Relaxed point defects in ZnTeO4 (P2/c)

Each is one defect in a periodic cell, named by the atoms that it adds and removes. Nearby atoms may have rearranged, and its site needn't be the most stable one. Unless it was free, the lattice is the bulk crystal's, which may come from another functional.

One O vacancy (O63Te16Zn16, charge +2), loosely relaxed in r2SCAN:
95
Lattice="9.7827 0 -5.0001 0 11.3211 0 -0.759 5.6606 10.0561" pbc="T T T"
Zn 9.526 0.851 -3.866
Zn 9.672 6.548 -3.738
Te 7.336 9.402 -3.746
O 8.518 4.937 -2.964
O 8.352 2.212 -2.851
O 8.525 10.606 -2.937
O 8.281 7.898 -2.791
O 6.248 3.383 -2.207
O 6.195 9.067 -2.179
O 6.049 0.677 -2.034
O 5.968 6.333 -2.023
Te 7.21 1.887 -1.26
Zn 4.795 4.747 -1.256
Zn 9.463 4.804 -1.209
Te 7.119 7.539 -1.234
Te 2.429 7.565 -1.227
Zn 9.388 10.239 -1.175
Zn 4.821 10.448 -1.228
O 3.577 6.346 -0.453
O 8.496 12.052 -0.549
O 8.283 6.347 -0.434
O 3.605 12.021 -0.443
O 3.393 3.396 -0.306
O 8.136 3.396 -0.3
O 8.083 9.03 -0.276
O 3.367 9.097 -0.284
O 6.058 2.201 0.306
O 1.266 7.929 0.323
O 5.977 7.909 0.32
O 1.304 2.204 0.354
O 1.062 4.942 0.467
O 5.779 4.917 0.47
O 5.817 10.63 0.475
O 1.049 10.672 0.538
Te 2.243 3.752 1.219
Zn 4.584 6.529 1.238
Te 6.964 3.735 1.262
Zn 9.28 6.545 1.291
Te 2.225 9.428 1.282
Te 6.945 9.408 1.275
Zn 4.642 12.174 1.255
O 8.119 4.942 2.048
O 8.123 10.615 2.033
O 3.376 4.926 2.079
O 3.34 10.667 2.099
O 3.186 7.918 2.208
O 7.887 7.909 2.211
O 7.912 13.547 2.218
O 3.239 13.557 2.237
O 5.818 3.405 2.837
O 5.793 9.084 2.83
O 1.093 3.292 2.858
O 5.582 6.382 2.944
O 1.091 9.086 2.855
O 0.904 6.348 2.989
O 5.582 12.019 3.006
Zn 4.51 4.864 3.764
Te 2.067 7.556 3.786
Te 6.735 7.574 3.756
Zn 4.43 10.399 3.766
Zn 9.099 10.458 3.775
Te 6.764 13.216 3.787
Zn 9.09 16.086 3.801
Te 2.294 13.468 3.905
O 7.864 6.32 4.499
O 3.243 6.37 4.578
O 3.186 12.019 4.577
O 7.918 12.011 4.585
O 3.024 9.073 4.725
O 7.726 9.055 4.708
O 7.717 14.724 4.748
O 3.127 14.87 4.822
O 0.915 7.909 5.347
O 5.632 7.905 5.344
O 0.994 13.607 5.337
O 0.746 10.634 5.426
O 5.608 13.552 5.357
O 0.739 4.981 5.498
O 5.449 4.975 5.53
O 5.43 10.617 5.492
Zn 4.249 6.566 6.312
Te 1.877 9.417 6.281
Te 6.597 9.411 6.279
Zn -0.461 12.183 6.27
Zn 4.271 12.155 6.312
Te 1.867 15.161 6.399
O 3.039 10.628 7.073
O 3.038 16.355 7.147
O 2.836 7.914 7.24
O 2.819 13.62 7.267
O 0.732 9.078 7.854
O 0.697 14.755 7.893
O 0.509 6.352 8.017
O 0.526 12.032 7.999
Te 1.689 7.545 8.792

One O vacancy (O63Te16Zn16, charge +1, atomic moments summing to 0.8 μB), loosely relaxed in r2SCAN:
95
Lattice="9.7827 0 -5.0001 0 11.3211 0 -0.759 5.6606 10.0561" pbc="T T T"
Zn 9.549 0.871 -3.872
Te 7.343 9.407 -3.749
O 8.512 4.947 -2.96
O 8.525 10.62 -2.944
O 8.353 2.21 -2.84
O 8.295 7.908 -2.788
O 6.244 3.379 -2.204
O 6.206 9.071 -2.177
O 6.037 0.674 -2.036
O 5.978 6.335 -2.017
Te 7.199 1.884 -1.257
Zn 4.776 4.754 -1.237
Te 7.131 7.543 -1.232
Te 2.44 7.578 -1.235
Zn 9.387 10.253 -1.177
Zn 4.791 10.448 -1.243
O 3.602 12.025 -0.458
O 8.47 12.041 -0.539
O 8.297 6.347 -0.443
O 3.591 6.369 -0.448
O 3.374 3.408 -0.303
O 8.128 3.396 -0.305
O 8.087 9.037 -0.27
O 3.382 9.108 -0.272
O 6.052 2.205 0.309
O 1.281 7.941 0.327
O 5.981 7.908 0.321
O 1.292 2.208 0.355
O 5.789 4.923 0.469
O 1.087 4.951 0.456
O 5.801 10.631 0.476
O 1.055 10.678 0.535
Zn -0.09 6.534 1.248
Te 6.971 3.739 1.261
Te 2.24 3.757 1.269
Zn 4.583 6.525 1.257
Zn 9.301 6.533 1.282
Te 2.233 9.44 1.282
Te 6.937 9.415 1.279
Zn 4.601 12.22 1.267
O 8.123 4.948 2.049
O 8.131 10.611 2.034
O 3.393 4.968 2.063
O 3.329 10.692 2.111
O 3.245 2.286 2.214
O 3.194 7.939 2.217
O 7.878 7.905 2.21
O 7.922 13.557 2.217
O 1.079 3.406 2.822
O 5.829 3.409 2.837
O 5.788 9.087 2.838
O 1.102 9.108 2.859
O 0.906 6.378 2.981
O 5.568 6.368 2.971
O 5.614 12.018 2.986
Zn -0.272 4.787 3.774
Zn 4.427 4.784 3.775
Te 2.072 7.567 3.788
Te 6.73 7.563 3.76
Zn 4.432 10.441 3.784
Zn 9.115 10.456 3.781
Te 2.134 13.248 3.845
Te 6.773 13.222 3.783
O 7.866 6.314 4.502
O 3.229 6.362 4.578
O 3.313 12.024 4.624
O 7.928 12.018 4.582
O 7.728 9.049 4.71
O 3.035 9.068 4.734
O 3.023 14.738 4.742
O 7.73 14.732 4.745
O 0.913 7.922 5.342
O 5.636 7.894 5.357
O 0.767 10.648 5.417
O 0.919 13.589 5.42
O 5.634 13.557 5.362
O 0.737 4.981 5.496
O 5.431 4.954 5.515
O 5.446 10.614 5.508
Zn 4.231 6.543 6.309
Te 1.881 9.42 6.286
Te 6.606 9.407 6.285
Zn -0.452 12.202 6.281
Zn 4.275 12.18 6.332
Te 1.87 15.095 6.322
O 3.04 10.618 7.091
O 3.046 16.296 7.09
O 2.823 7.908 7.244
O 2.835 13.594 7.273
O 0.721 9.083 7.844
O 0.732 14.764 7.897
O 0.506 6.366 8.02
O 0.53 12.033 8.017
Te 1.675 7.564 8.808
Zn -0.662 16.085 8.789

One Zn vacancy (O64Te16Zn15, charge -2), loosely relaxed in r2SCAN:
95
Lattice="9.7827 0 -5.0001 0 11.3211 0 -0.759 5.6606 10.0561" pbc="T T T"
Te 7.35 3.725 -3.734
O 8.493 4.965 -2.957
O 8.43 10.61 -2.956
O 8.264 2.279 -2.77
O 8.27 7.873 -2.81
O 6.156 3.43 -2.17
O 6.159 9.037 -2.188
O 5.967 0.707 -2.022
O 5.987 6.348 -2.017
Te 7.144 1.915 -1.255
Te 2.448 1.913 -1.242
Zn 4.795 4.768 -1.247
Te 7.15 7.564 -1.238
Zn 4.795 10.434 -1.247
O 3.601 6.347 -0.472
O 3.625 12.03 -0.466
O 8.306 6.357 -0.44
O 8.292 12.034 -0.436
O 3.435 3.429 -0.318
O 8.103 3.427 -0.282
O 3.434 9.039 -0.302
O 8.092 9.078 -0.304
O 6.016 2.247 0.336
O 1.331 2.281 0.277
O 1.319 7.876 0.318
O 6.002 7.892 0.328
O 1.102 4.964 0.466
O 5.812 4.959 0.491
O 1.169 10.611 0.463
O 5.806 10.609 0.481
Te 2.244 3.725 1.249
Te 6.975 3.758 1.283
Zn -0.093 6.528 1.253
Zn 4.584 6.528 1.255
Zn 9.304 6.518 1.291
Te 2.269 9.424 1.26
Te 6.966 9.401 1.272
Zn 4.598 12.193 1.276
O 3.403 4.943 2.041
O 8.133 4.947 2.097
O 3.469 10.587 2.066
O 8.12 10.612 2.071
O 3.205 7.899 2.21
O 7.911 7.9 2.205
O 3.234 13.572 2.21
O 7.916 13.56 2.224
O 1.136 3.425 2.839
O 5.824 3.416 2.844
O 1.116 9.07 2.826
O 5.823 9.07 2.837
O 0.9 6.362 2.985
O 5.55 6.383 2.978
O 0.978 12.008 2.985
O 5.63 12.026 2.992
Zn -0.243 10.588 3.64
Zn -0.273 4.76 3.756
Zn 4.393 4.787 3.767
Te 6.759 7.541 3.795
Te 2.055 7.574 3.77
Zn 4.441 10.448 3.8
Zn 9.107 10.42 3.811
Te 2.075 13.203 3.771
Te 6.778 13.235 3.797
Zn 9.073 16.253 3.932
O 7.851 6.347 4.585
O 3.204 6.367 4.575
O 3.279 12.042 4.587
O 7.931 12.022 4.582
O 3.01 9.078 4.723
O 7.698 9.086 4.73
O 3.013 14.732 4.731
O 7.718 14.73 4.741
O 0.916 7.9 5.34
O 5.6 7.914 5.354
O 0.92 13.56 5.359
O 5.626 13.56 5.355
O 5.367 4.926 5.5
O 0.715 4.95 5.493
O 0.701 10.608 5.47
O 5.433 10.605 5.527
Zn 4.24 6.533 6.291
Te 1.86 9.418 6.285
Zn -0.468 12.181 6.275
Zn 4.247 12.19 6.31
Te 1.868 15.061 6.292
Te 6.567 15.085 6.307
O 3.021 10.622 7.074
O 3.029 16.271 7.082
O 2.818 7.907 7.227
O 2.829 13.553 7.237
O 0.731 9.088 7.849
O 0.744 14.737 7.869
O 0.538 6.372 8.005
O 0.525 12.016 8.008
Te 1.682 13.224 8.805

One Zn vacancy (O64Te16Zn15, charge -1, atomic moments summing to 0.9 μB), loosely relaxed in r2SCAN:
95
Lattice="9.7827 0 -5.0001 0 11.3211 0 -0.759 5.6606 10.0561" pbc="T T T"
Te 7.349 3.732 -3.737
O 8.491 4.97 -2.956
O 8.446 10.617 -2.963
O 8.26 2.282 -2.767
O 8.277 7.883 -2.806
O 6.16 3.43 -2.17
O 6.166 9.042 -2.185
O 5.974 0.703 -2.022
O 5.985 6.347 -2.02
Te 2.449 1.913 -1.243
Te 7.143 1.915 -1.246
Zn 4.797 4.765 -1.246
Te 7.149 7.561 -1.236
Zn 4.795 10.435 -1.246
O 3.603 6.347 -0.47
O 3.619 12.026 -0.466
O 8.306 6.355 -0.436
O 8.303 12.031 -0.441
O 3.437 3.43 -0.322
O 8.106 3.428 -0.275
O 3.428 9.043 -0.303
O 8.092 9.077 -0.303
O 6.016 2.246 0.339
O 1.329 2.282 0.275
O 1.313 7.885 0.312
O 6.004 7.892 0.331
O 1.104 4.968 0.464
O 5.814 4.962 0.494
O 1.153 10.617 0.47
O 5.804 10.612 0.481
Te 2.244 3.729 1.241
Te 6.97 3.753 1.287
Zn -0.093 6.528 1.253
Zn 4.588 6.529 1.257
Te 2.271 9.414 1.258
Te 6.962 9.406 1.275
Zn 4.6 12.196 1.27
O 3.407 4.943 2.042
O 8.132 4.957 2.105
O 3.455 10.595 2.064
O 8.124 10.611 2.069
O 3.204 7.896 2.209
O 7.908 7.899 2.212
O 3.227 13.567 2.208
O 7.919 13.565 2.227
O 1.131 3.414 2.833
O 1.114 9.072 2.824
O 5.815 9.072 2.837
O 5.824 3.418 2.851
O 0.901 6.36 2.984
O 5.558 6.379 2.982
O 0.978 11.991 2.989
O 5.624 12.023 2.991
Zn -0.254 10.561 3.66
Zn -0.275 4.76 3.756
Zn 4.395 4.785 3.772
Te 2.056 7.57 3.772
Te 6.753 7.556 3.796
Zn 4.44 10.445 3.794
Zn 9.108 10.419 3.811
Te 2.081 13.22 3.774
Te 6.778 13.229 3.792
Zn 9.079 16.228 3.914
O 7.849 6.327 4.585
O 3.209 6.365 4.577
O 3.27 12.039 4.584
O 7.933 12.021 4.581
O 3.013 9.08 4.716
O 7.702 9.078 4.731
O 3.017 14.736 4.731
O 7.72 14.73 4.745
O 0.914 7.906 5.339
O 5.602 7.906 5.358
O 0.923 13.562 5.354
O 5.628 13.556 5.355
O 5.377 4.931 5.503
O 0.713 4.95 5.494
O 0.705 10.621 5.46
O 5.428 10.607 5.522
Zn -0.473 6.525 6.287
Zn 4.238 6.536 6.298
Te 1.866 9.415 6.278
Zn -0.474 12.188 6.279
Zn 4.246 12.191 6.308
Te 1.871 15.068 6.295
Te 6.563 15.076 6.308
O 3.02 10.625 7.071
O 3.03 16.276 7.084
O 2.818 7.907 7.226
O 2.829 13.554 7.233
O 0.732 9.089 7.84
O 0.741 14.738 7.869
O 0.528 6.371 8.011
O 0.528 12.014 8.002
Te 1.684 13.224 8.801

One Te vacancy (O64Te15Zn16, charge -6), loosely relaxed in r2SCAN:
95
Lattice="9.7827 0 -5.0001 0 11.3211 0 -0.759 5.6606 10.0561" pbc="T T T"
Te 7.326 9.391 -3.734
O 8.552 4.937 -3.002
O 8.487 10.588 -2.957
O 8.269 2.24 -2.831
O 8.277 7.864 -2.82
O 6.215 3.431 -2.201
O 6.183 9.027 -2.168
O 6.023 6.299 -2.071
O 5.996 0.691 -1.963
Zn 4.656 4.678 -1.261
Te 7.151 1.934 -1.243
Te 7.15 7.514 -1.241
Te 2.443 2.028 -1.141
Zn 4.631 10.37 -1.089
Te 2.212 7.235 -1.034
O 3.563 3.336 -0.464
O 3.805 6.416 -0.51
O 8.311 12.019 -0.517
O 8.272 6.298 -0.408
O 3.559 11.998 -0.416
O 8.09 3.433 -0.283
O 3.321 9.032 -0.259
O 8.126 9.03 -0.32
O 1.378 5.695 -0.007
O 1.168 2.334 0.147
O 6.031 2.242 0.342
O 6.022 7.872 0.33
O 1.168 8.08 0.411
O 5.751 4.939 0.519
O 5.821 10.591 0.471
O 1.091 10.715 0.482
Zn 0.112 1.109 1.213
Zn -0.002 6.436 1.193
Te 6.977 9.388 1.245
Te 6.952 3.769 1.299
Zn 4.502 6.407 1.344
Te 2.253 9.503 1.27
Zn 4.397 12.437 1.318
O 8.141 10.6 2.02
O 3.431 10.71 2.045
O 8.106 4.978 2.083
O 3.333 8.072 2.124
O 7.956 7.896 2.201
O 7.872 13.583 2.22
O 3.342 13.655 2.392
O 3.129 5.686 2.55
O 1.188 9.037 2.802
O 5.872 9.091 2.836
O 5.791 3.457 2.858
O 0.958 11.99 2.946
O 0.945 3.329 3.004
O 0.706 6.418 3.047
O 5.644 6.385 3.037
O 5.605 12.029 2.957
Te 2.294 7.243 3.577
Zn -0.133 10.378 3.635
Te 2.066 13.344 3.678
Zn -0.139 4.682 3.788
Te 6.818 7.58 3.779
Zn 4.297 10.539 3.822
Te 6.721 13.241 3.789
Zn 4.23 4.749 3.865
O 7.898 12.05 4.535
O 7.932 6.371 4.618
O 3.113 8.976 4.624
O 3.147 12.055 4.611
O 7.758 9.124 4.709
O 7.673 14.755 4.731
O 3.205 6.307 4.89
O 3.003 14.729 4.881
O 0.999 7.805 5.205
O 5.673 7.931 5.343
O 0.743 10.489 5.382
O 0.935 13.494 5.409
O 5.586 13.56 5.365
O 5.44 10.644 5.488
O 0.714 4.857 5.624
O 5.398 4.94 5.555
Te 1.921 9.26 6.147
Zn -0.433 12.136 6.108
Zn -0.298 6.549 6.23
Te 6.592 9.433 6.268
Zn 4.044 12.215 6.36
Te 1.829 14.913 6.446
Zn 4.158 6.458 6.505
O 3.048 10.516 6.964
O 2.814 7.839 7.188
O 3.011 16.143 7.213
O 2.754 13.467 7.391
O 0.75 9.074 7.716
O 0.558 11.958 7.702
O 0.606 6.397 7.98
O 0.638 14.635 7.97
Zn -0.49 10.409 8.738
Zn -0.546 16.198 8.766

One Te vacancy (O64Te15Zn16, charge -5, atomic moments summing to 0.8 μB), loosely relaxed in r2SCAN:
95
Lattice="9.7827 0 -5.0001 0 11.3211 0 -0.759 5.6606 10.0561" pbc="T T T"
O 8.568 4.935 -2.998
O 8.453 10.612 -2.974
O 8.257 2.236 -2.837
O 8.291 7.879 -2.824
O 6.213 3.444 -2.203
O 6.178 9.027 -2.179
O 6.045 6.303 -2.071
O 5.93 0.716 -2.03
Te 7.115 1.911 -1.272
Zn 4.703 4.687 -1.224
Te 7.168 7.52 -1.248
Te 2.447 2.01 -1.111
Zn 4.647 10.394 -1.132
Te 2.231 7.215 -1.023
O 3.6 3.304 -0.475
O 3.83 6.416 -0.504
O 8.272 11.996 -0.527
O 8.332 6.32 -0.442
O 3.544 11.966 -0.39
O 8.107 3.392 -0.3
O 8.111 9.041 -0.319
O 3.362 9.009 -0.224
O 1.391 5.694 0.011
O 1.191 2.35 0.179
O 6.038 2.214 0.339
O 6.039 7.849 0.338
O 1.157 8.093 0.405
O 5.836 4.927 0.479
O 5.809 10.584 0.461
O 1.101 10.712 0.515
Zn 0.113 1.136 1.223
Zn 0.002 6.438 1.215
Te 6.99 3.735 1.278
Zn 4.629 6.428 1.319
Te 6.969 9.396 1.253
Te 2.264 9.478 1.256
Zn 4.418 12.414 1.322
O 8.123 10.609 2.03
O 8.126 4.951 2.09
O 3.444 10.631 2.082
O 3.188 7.908 2.193
O 7.951 7.904 2.212
O 7.905 13.559 2.22
O 3.414 5.172 2.254
O 3.355 13.614 2.409
O 5.825 3.419 2.839
O 1.13 9.099 2.835
O 5.845 9.074 2.829
O 0.961 3.333 2.983
O 0.869 6.381 3.006
O 5.669 6.372 3.025
O 0.95 11.998 2.96
O 5.624 12.011 2.959
Te 2.073 7.567 3.74
Zn -0.211 10.476 3.654
Te 2.061 13.35 3.692
Zn 4.317 4.587 3.83
Zn -0.121 4.686 3.787
Te 6.809 7.581 3.792
Zn 4.332 10.601 3.839
Te 6.746 13.227 3.784
O 3.213 6.371 4.558
O 7.938 6.38 4.628
O 7.901 12.038 4.562
O 3.131 12.056 4.639
O 3.026 9.069 4.688
O 7.746 9.128 4.712
O 7.673 14.755 4.731
O 2.993 14.729 4.889
O 0.911 7.877 5.283
O 5.642 7.937 5.339
O 0.707 10.53 5.418
O 0.92 13.507 5.413
O 5.588 13.565 5.351
O 5.371 4.936 5.519
O 5.424 10.647 5.514
O 0.727 4.885 5.619
Zn -0.461 12.164 6.111
Zn 4.09 6.446 6.336
Zn -0.379 6.498 6.284
Te 1.877 9.366 6.266
Te 6.596 9.436 6.274
Te 6.555 15.06 6.314
Zn 4.067 12.26 6.374
Te 1.814 14.924 6.456
O 3.039 10.585 7.036
O 2.78 7.852 7.137
O 3.009 16.185 7.169
O 2.757 13.488 7.398
O 0.534 11.975 7.717
O 0.729 9.099 7.787
O 0.606 6.402 8
O 0.651 14.665 7.995
Zn -0.525 10.428 8.763
Zn -0.557 16.193 8.806

One interstitial O atom (O65Te16Zn16, charge -2), loosely relaxed in r2SCAN:
97
Lattice="9.7827 0 -5.0001 0 11.3211 0 -0.759 5.6606 10.0561" pbc="T T T"
Zn 9.656 0.94 -3.688
Te 7.316 3.727 -3.685
Zn 9.666 6.528 -3.73
Te 7.34 9.424 -3.736
O 8.49 4.969 -2.94
O 8.507 10.614 -2.947
O 8.262 2.255 -2.834
O 8.296 7.912 -2.794
O 6.193 9.066 -2.179
O 6.016 0.692 -2.056
O 6.202 3.404 -2.146
O 6.012 6.358 -2.038
Zn 4.829 10.471 -1.268
Te 2.46 1.916 -1.228
Zn 4.87 4.73 -1.203
Zn 9.477 4.741 -1.214
Te 7.16 7.558 -1.223
Te 7.214 1.772 -1.074
O 8.927 12.314 -0.831
O 3.562 6.363 -0.481
O 8.371 6.391 -0.456
O 3.652 12.065 -0.436
O 3.344 3.482 -0.33
O 3.337 9.062 -0.345
O 8.07 9.123 -0.297
O 8.098 3.427 -0.216
O 1.311 2.257 0.324
O 5.752 2.692 0.277
O 6.054 7.817 0.34
O 1.272 7.894 0.322
O 6.952 11.99 0.406
O 1.079 4.963 0.481
O 5.858 5.196 0.502
O 1.079 10.611 0.462
O 5.409 10.218 0.609
Zn 4.984 12.237 1.11
Zn 9.077 12.14 1.19
Te 2.26 3.772 1.277
Te 6.898 3.867 1.276
Zn 4.571 6.585 1.266
Te 2.261 9.429 1.251
Te 6.921 9.393 1.274
O 3.407 5.004 2.047
O 8.116 5.013 2.095
O 8.115 10.542 2.118
O 3.377 10.617 2.088
O 3.265 2.333 2.211
O 3.203 7.905 2.208
O 7.897 7.892 2.234
O 7.882 13.663 2.253
O 1.107 3.415 2.833
O 1.102 9.055 2.827
O 1.167 11.969 2.822
O 5.813 3.506 2.902
O 5.829 9.066 2.892
O 0.921 6.351 2.988
O 5.595 6.388 3.024
O 5.602 12.076 3.001
Zn -0.167 10.487 3.723
Zn 4.412 4.817 3.79
Te 2.061 7.568 3.781
Te 6.769 7.576 3.82
Zn 9.107 10.445 3.822
Zn 4.434 10.473 3.763
Te 2.123 13.239 3.751
Te 6.768 13.28 3.793
Zn 9.115 16.116 3.807
O 3.223 6.377 4.589
O 7.936 6.375 4.609
O 3.275 12.05 4.585
O 7.91 12.052 4.583
O 3.013 9.08 4.726
O 3.063 14.77 4.712
O 7.711 9.078 4.769
O 7.731 14.757 4.765
O 1 13.578 5.333
O 0.925 7.903 5.354
O 5.601 7.906 5.357
O 5.634 13.582 5.373
O 0.735 4.963 5.495
O 5.429 4.968 5.527
O 0.728 10.611 5.504
O 5.424 10.602 5.521
Zn -0.463 6.537 6.305
Zn 4.263 6.568 6.304
Te 1.882 9.416 6.306
Zn 4.231 12.172 6.319
Te 1.897 15.068 6.276
O 3.043 10.608 7.114
O 3.043 16.282 7.083
O 2.831 7.908 7.245
O 2.831 13.566 7.249
O 0.719 14.738 7.826
O 0.724 9.062 7.856
O 0.555 6.361 8.032
O 0.457 12.036 7.958
Te 1.631 13.213 8.784

One interstitial O atom (O65Te16Zn16, charge -1, atomic moments summing to 0.9 μB), loosely relaxed in r2SCAN:
97
Lattice="9.7827 0 -5.0001 0 11.3211 0 -0.759 5.6606 10.0561" pbc="T T T"
Zn 9.661 0.918 -3.709
Te 7.315 3.746 -3.713
Zn 9.663 6.547 -3.72
Te 7.331 9.425 -3.74
O 8.25 2.261 -2.854
O 8.487 4.966 -2.939
O 8.496 10.617 -2.946
O 8.282 7.918 -2.786
O 6.187 9.083 -2.174
O 6.206 3.404 -2.143
O 6.007 0.701 -2.034
O 5.992 6.367 -2.026
Te 2.439 1.923 -1.247
Zn 4.833 4.755 -1.233
Zn 9.479 4.769 -1.214
Te 7.139 7.573 -1.22
Zn 4.812 10.479 -1.249
Te 7.21 1.824 -1.147
O 8.976 12.343 -0.92
O 3.582 6.369 -0.468
O 8.325 6.386 -0.444
O 3.607 12.052 -0.45
O 3.372 3.457 -0.318
O 3.373 9.078 -0.318
O 8.074 9.115 -0.284
O 8.095 3.406 -0.233
O 1.305 2.267 0.32
O 5.858 2.445 0.31
O 1.288 7.91 0.321
O 6.015 7.889 0.338
O 7.368 11.845 0.26
O 1.088 4.978 0.489
O 5.816 5.066 0.491
O 1.08 10.619 0.46
O 5.522 10.431 0.613
Zn 9.22 12.158 1.233
Te 2.261 3.776 1.268
Te 6.909 3.798 1.286
Zn 9.289 6.542 1.3
Zn 4.596 6.572 1.263
Te 2.258 9.434 1.254
Te 6.931 9.434 1.296
Zn 4.637 12.265 1.26
O 3.405 4.997 2.055
O 8.097 4.983 2.083
O 3.385 10.635 2.081
O 3.263 2.314 2.211
O 3.203 7.917 2.211
O 7.882 7.892 2.224
O 8.138 10.539 2.161
O 7.894 13.625 2.255
O 1.117 3.414 2.833
O 1.101 9.064 2.822
O 1.146 11.979 2.832
O 5.8 3.46 2.883
O 5.808 9.073 2.875
O 0.908 6.361 2.991
O 5.591 6.38 3.012
O 5.626 12.044 2.986
Zn -0.217 10.408 3.736
Zn 4.413 4.814 3.787
Te 2.063 7.571 3.779
Te 6.756 7.581 3.807
Zn 4.436 10.454 3.774
Te 2.108 13.24 3.768
Te 6.768 13.256 3.8
Zn 9.102 16.116 3.801
O 3.217 6.376 4.588
O 7.921 6.377 4.601
O 7.914 12.046 4.603
O 3.274 12.054 4.579
O 3.009 9.09 4.722
O 3.043 14.768 4.718
O 7.702 9.083 4.76
O 7.719 14.752 4.758
O 0.918 7.914 5.345
O 5.588 7.918 5.35
O 0.985 13.575 5.357
O 5.624 13.579 5.372
O 0.718 4.964 5.498
O 5.418 4.97 5.523
O 0.718 10.62 5.492
O 5.413 10.621 5.526
Zn 4.255 6.566 6.305
Te 1.876 9.422 6.296
Zn 4.229 12.199 6.317
Te 1.889 15.087 6.291
O 3.033 10.623 7.098
O 3.039 16.3 7.09
O 2.827 7.914 7.24
O 2.84 13.585 7.254
O 0.73 14.751 7.848
O 0.728 9.078 7.856
O 0.526 6.374 8.018
O 0.493 12.04 7.988
Te 1.662 13.23 8.797
Zn -0.669 10.447 8.852

One interstitial Zn atom (O64Te16Zn17, charge +2), loosely relaxed in r2SCAN:
97
Lattice="9.7827 0 -5.0001 0 11.3211 0 -0.759 5.6606 10.0561" pbc="T T T"
Zn 9.687 6.554 -3.773
Te 7.326 9.464 -3.701
O 8.49 4.998 -2.989
O 8.493 10.65 -2.891
O 8.326 2.292 -2.824
O 8.289 7.913 -2.831
O 6.2 3.456 -2.228
O 6.192 9.063 -2.155
O 5.977 6.329 -2.088
O 6.026 0.726 -2.005
Te 7.173 1.995 -1.307
Zn 4.762 4.802 -1.267
Te 7.157 7.499 -1.29
Zn 4.817 10.456 -1.217
O 8.298 6.309 -0.458
O 3.585 6.358 -0.471
O 3.622 12.036 -0.462
O 3.393 3.428 -0.304
O 8.099 3.463 -0.305
O 8.102 8.978 -0.288
O 3.402 9.076 -0.292
O 8.257 12.087 -0.345
O 6.028 2.249 0.322
O 1.314 2.253 0.33
O 5.99 7.784 0.3
O 1.288 7.908 0.298
O 1.067 4.985 0.431
O 5.771 4.962 0.465
O 5.831 10.484 0.531
O 1.117 10.628 0.495
Te 2.228 3.807 1.243
Zn -0.061 0.881 1.28
Te 6.958 3.82 1.275
Zn 4.565 6.506 1.286
Te 6.958 9.168 1.275
Te 2.243 9.383 1.267
Zn 6.956 11.958 1.276
Zn 4.243 12.224 1.357
O 8.084 10.485 2.02
O 3.387 4.989 2.058
O 8.145 4.964 2.084
O 3.404 10.583 2.09
O 3.202 2.321 2.228
O 3.205 7.893 2.205
O 7.888 13.569 2.225
O 7.92 7.783 2.251
O 1.107 3.448 2.82
O 5.815 8.978 2.84
O 1.112 9.056 2.831
O 5.818 3.464 2.856
O 5.656 12.087 2.895
O 5.612 6.309 3.011
O 0.9 6.36 2.966
O 0.885 12.063 3.028
Zn -0.264 4.796 3.748
Zn 4.392 4.797 3.804
Te 2.065 7.544 3.776
Te 6.755 7.497 3.842
Zn -0.27 10.388 3.771
Zn 4.402 10.386 3.779
Zn 9.096 10.454 3.768
Te 2.065 13.279 3.776
Te 6.741 13.317 3.856
O 3.245 12.064 4.523
O 7.934 6.328 4.641
O 3.227 6.361 4.587
O 7.887 12.048 4.556
O 3.021 9.056 4.721
O 7.723 9.061 4.707
O 3.025 14.769 4.733
O 7.715 14.776 4.781
O 0.924 7.895 5.345
O 0.928 13.642 5.322
O 5.622 7.913 5.381
O 5.424 10.649 5.44
O 5.587 13.612 5.373
O 0.746 4.988 5.492
O 5.425 4.996 5.537
O 0.73 10.584 5.46
Zn -0.115 12.224 6.194
Zn -0.431 6.507 6.264
Zn 4.228 6.554 6.322
Te 1.889 9.384 6.284
Te 6.588 9.464 6.252
Zn 4.194 12.201 6.269
Te 1.904 15.128 6.31
O 3.017 10.628 7.054
O 3.067 16.306 7.12
O 2.817 13.573 7.219
O 2.841 7.907 7.252
O 0.73 9.076 7.844
O 0.738 14.749 7.856
O 0.543 6.357 8.023
O 0.508 12.034 8.013
Te 1.682 7.579 8.806
Te 1.689 13.24 8.8
Zn -0.634 16.124 8.819
